Relaxed structures: Fm-3m BaF2(111) on R-3m Al4C3(0001)

4 cells of BaF2(111) on 7 of Al4C3(0001), with [1-10] along [41-50]; the film is strained by +1.2% and +1.2% in the plane and −0.9% along its normal. The learned potential PET-MAD placed the film on the substrate, for up to three pairs of terminations. DFT then relaxed up to 6 Å on each side of the interface, with the rest of the substrate held and the rest of the film rigid, and the same atoms of each slab alone.

The interface (84 Al, 24 Ba, 63 C and 48 F atoms), relaxed in r2SCAN+rVV10:
219
Lattice="-1.6652 8.6527 0 -6.6608 -5.7685 0 0 0 57.6" pbc="T T F"
Al -6.663 -3.85 6.535
Al -4.997 -0.966 6.535
Al -1.667 -0.966 6.535
Al -6.662 1.918 6.535
Al -3.332 1.918 6.535
Al -4.997 4.802 6.535
Al -1.667 4.802 6.535
C -4.997 -2.89 6.772
C -6.663 -0.005 6.772
C -3.332 -0.005 6.772
C -4.997 2.879 6.772
C -1.667 2.879 6.772
C -3.332 5.763 6.772
C -1.667 8.647 6.772
Al -4.994 -2.888 8.714
Al -6.659 -0.004 8.714
Al -3.329 -0.004 8.714
Al -8.324 2.881 8.714
Al -4.994 2.881 8.714
Al -1.663 2.881 8.714
Al -3.329 5.765 8.714
C -6.661 -3.849 9.721
C -4.996 -0.965 9.721
C -1.665 -0.965 9.721
C -6.661 1.919 9.721
C -3.33 1.919 9.721
C -4.996 4.804 9.721
C -1.665 4.804 9.721
Al -6.66 -1.928 10.702
Al -3.329 -1.928 10.702
Al -4.994 0.957 10.702
Al -1.664 0.957 10.702
Al -6.66 3.841 10.702
Al -3.329 3.841 10.702
Al -1.664 6.725 10.702
C -6.661 -1.923 12.611
C -3.33 -1.923 12.611
C -4.996 0.961 12.611
C -1.665 0.961 12.611
C -6.661 3.846 12.611
C -3.33 3.846 12.611
C -1.665 6.73 12.611
Al -6.661 -3.846 12.949
Al -4.996 -0.961 12.949
Al -1.665 -0.961 12.949
Al -6.661 1.923 12.949
Al -3.33 1.923 12.949
Al -4.996 4.807 12.949
Al -1.665 4.807 12.949
Al -6.661 -1.923 14.767
Al -3.33 -1.923 14.767
Al -4.996 0.961 14.767
Al -1.665 0.961 14.767
Al -6.661 3.846 14.767
Al -3.33 3.846 14.767
Al -1.665 6.73 14.767
C -6.661 -3.846 15.104
C -4.996 -0.961 15.104
C -1.665 -0.961 15.104
C -6.661 1.923 15.104
C -3.33 1.923 15.104
C -4.996 4.807 15.104
C -1.665 4.807 15.104
Al -6.661 -3.846 17.017
Al -4.996 -0.961 17.017
Al -1.665 -0.961 17.017
Al -6.661 1.923 17.017
Al -3.33 1.923 17.017
Al -4.996 4.807 17.017
Al -1.665 4.807 17.017
C -6.661 -1.923 18.008
C -3.33 -1.923 18.008
C -4.996 0.961 18.008
C -1.665 0.961 18.008
C -6.661 3.846 18.008
C -3.33 3.846 18.008
C -1.665 6.73 18.008
Al -4.996 -2.884 18.999
Al -6.661 0 18.999
Al -3.33 0 18.999
Al 0 0 18.999
Al -4.996 2.884 18.999
Al -1.665 2.884 18.999
Al -3.33 5.768 18.999
C -4.996 -2.884 20.911
C -6.661 0 20.911
C -3.33 0 20.911
C 0 0 20.911
C -4.996 2.884 20.911
C -1.665 2.884 20.911
C -3.33 5.768 20.911
Al -6.661 -1.923 21.248
Al -3.33 -1.923 21.248
Al -4.996 0.961 21.248
Al -1.665 0.961 21.248
Al -6.661 3.846 21.248
Al -3.33 3.846 21.248
Al -1.665 6.73 21.248
Al -4.996 -2.884 23.067
Al -6.661 0 23.067
Al -3.33 0 23.067
Al 0 0 23.067
Al -4.996 2.884 23.067
Al -1.665 2.884 23.067
Al -3.33 5.768 23.067
C -6.661 -1.923 23.404
C -3.33 -1.923 23.404
C -4.996 0.961 23.404
C -1.665 0.961 23.404
C -6.661 3.846 23.404
C -3.33 3.846 23.404
C -1.665 6.73 23.404
Al -3.328 -1.953 25.32
Al -6.678 -1.915 25.31
Al -4.994 0.942 25.31
Al -1.665 0.961 25.331
Al -6.637 3.863 25.32
Al -3.358 3.858 25.32
Al -1.651 6.741 25.31
C -6.656 -5.762 26.314
C -4.985 -2.888 26.309
C -6.662 0 26.283
C -3.328 -0.008 26.314
C -4.998 2.896 26.309
C -1.674 2.886 26.314
C -3.34 5.761 26.309
Al -6.61 -3.803 27.3
Al -4.995 -0.99 27.274
Al -1.655 -1.027 27.3
Al -6.637 1.939 27.274
Al -3.394 1.947 27.3
Al -1.692 4.821 27.274
Al -4.997 4.808 27.45
C -6.643 -3.811 29.245
C -1.646 -0.995 29.246
C -4.981 -0.92 29.191
C -6.705 1.917 29.19
C -3.371 1.923 29.244
C -1.639 4.774 29.191
Al -6.662 0.001 29.327
Al -3.297 -0.005 29.285
Al -0.013 0.033 29.285
Al -1.689 2.858 29.283
C -4.998 4.808 29.412
Al -4.997 -2.806 29.705
Al -5.064 2.846 29.704
Al -3.265 5.729 29.705
F -5.112 -2.399 31.568
F -5.358 2.545 31.566
F -2.86 5.62 31.568
F -1.674 0.961 32.383
Ba -4.118 0.453 32.543
Ba -0.889 3.33 32.542
Ba -1.682 7.75 32.545
Ba -5.002 4.806 32.733
F -6.669 0 33.335
F -5.784 -4.363 33.517
F -2.56 -1.47 33.518
F -3.332 2.946 33.52
F -4.202 0.484 35.204
F -0.822 3.389 35.204
F -1.663 7.663 35.205
F -5.005 4.807 35.366
Ba -5.849 -4.331 36.134
Ba -2.506 -1.431 36.135
Ba -6.67 -0.001 36.101
Ba -3.33 2.876 36.135
F -5.005 -1.923 36.996
F -1.674 0.961 36.996
F -5.838 2.403 36.996
F -2.507 5.287 36.996
F -5.838 -4.325 38.786
F -2.507 -1.441 38.786
F -6.67 0.001 38.786
F -3.34 2.885 38.786
Ba -5.004 -1.923 39.652
Ba -1.674 0.962 39.652
Ba -5.837 2.404 39.652
Ba -2.507 5.288 39.652
F -4.172 0.48 40.517
F -0.842 3.365 40.517
F -5.005 4.807 40.517
F -1.674 7.691 40.517
F -5.005 -1.922 42.307
F -1.674 0.962 42.307
F -5.838 2.404 42.307
F -2.507 5.289 42.307
Ba -4.172 0.481 43.173
Ba -0.841 3.365 43.173
Ba -5.004 4.807 43.173
Ba -1.674 7.692 43.173
F -5.838 -4.327 44.039
F -2.507 -1.443 44.039
F -6.67 0 44.039
F -3.34 2.884 44.039
F -4.172 0.482 45.829
F -0.842 3.366 45.829
F -5.005 4.808 45.829
F -1.674 7.692 45.829
Ba -5.842 -4.327 46.705
Ba -2.511 -1.442 46.705
Ba -6.674 0 46.705
Ba -3.344 2.884 46.705
F -5.003 -1.921 47.59
F -1.673 0.963 47.59
F -5.836 2.405 47.59
F -2.506 5.289 47.59
F -5.838 -4.329 49.339
F -2.507 -1.444 49.339
F -6.67 -0.002 49.339
F -3.34 2.882 49.339
Ba -5.005 -1.927 50.219
Ba -1.675 0.957 50.219
Ba -5.838 2.399 50.219
Ba -2.508 5.283 50.219
F -4.17 0.48 51.006
F -0.84 3.365 51.006
F -5.003 4.807 51.006
F -1.672 7.691 51.006

The strained slab of Fm-3m BaF2(111) alone (24 Ba and 48 F atoms), relaxed in r2SCAN+rVV10:
72
Lattice="-1.6652 8.6527 0 -6.6608 -5.7685 0 0 0 33.6" pbc="T T F"
F -5.008 -1.924 7.208
F -1.678 0.96 7.211
F -5.842 2.4 7.207
F -2.509 5.286 7.206
Ba -4.178 0.478 7.993
Ba -0.846 3.365 7.994
Ba -5.011 4.803 7.995
Ba -1.682 7.691 7.996
F -5.84 -4.329 8.875
F -2.509 -1.444 8.874
F -6.674 -0.003 8.873
F -3.344 2.883 8.874
F -4.176 0.483 10.62
F -0.846 3.365 10.621
F -5.009 4.808 10.624
F -1.679 7.694 10.621
Ba -5.842 -4.327 11.507
Ba -2.513 -1.439 11.507
Ba -6.677 0.001 11.507
Ba -3.344 2.886 11.507
F -5.008 -1.921 12.384
F -1.678 0.963 12.384
F -5.841 2.405 12.384
F -2.51 5.289 12.384
F -5.841 -4.323 14.174
F -2.51 -1.439 14.174
F -6.673 0.003 14.174
F -3.343 2.887 14.174
Ba -5.008 -1.921 15.04
Ba -1.677 0.964 15.04
Ba -5.84 2.406 15.04
Ba -2.51 5.29 15.04
F -4.176 0.482 15.905
F -0.845 3.366 15.905
F -5.008 4.809 15.905
F -1.678 7.693 15.905
F -5.008 -1.92 17.695
F -1.678 0.964 17.695
F -5.841 2.406 17.695
F -2.51 5.291 17.695
Ba -4.175 0.483 18.561
Ba -0.845 3.367 18.561
Ba -5.008 4.809 18.561
Ba -1.677 7.694 18.561
F -5.841 -4.325 19.427
F -2.51 -1.441 19.427
F -6.673 0.002 19.427
F -3.343 2.886 19.427
F -4.176 0.484 21.217
F -0.845 3.368 21.217
F -5.008 4.81 21.217
F -1.678 7.694 21.217
Ba -5.845 -4.324 22.093
Ba -2.514 -1.44 22.093
Ba -6.678 0.002 22.093
Ba -3.347 2.886 22.093
F -5.007 -1.919 22.978
F -1.676 0.965 22.978
F -5.839 2.407 22.978
F -2.509 5.291 22.978
F -5.841 -4.327 24.727
F -2.51 -1.442 24.727
F -6.673 0 24.727
F -3.343 2.884 24.727
Ba -5.009 -1.925 25.607
Ba -1.678 0.959 25.607
Ba -5.841 2.401 25.607
Ba -2.511 5.285 25.607
F -4.174 0.482 26.394
F -0.843 3.367 26.394
F -5.006 4.809 26.394
F -1.676 7.693 26.394
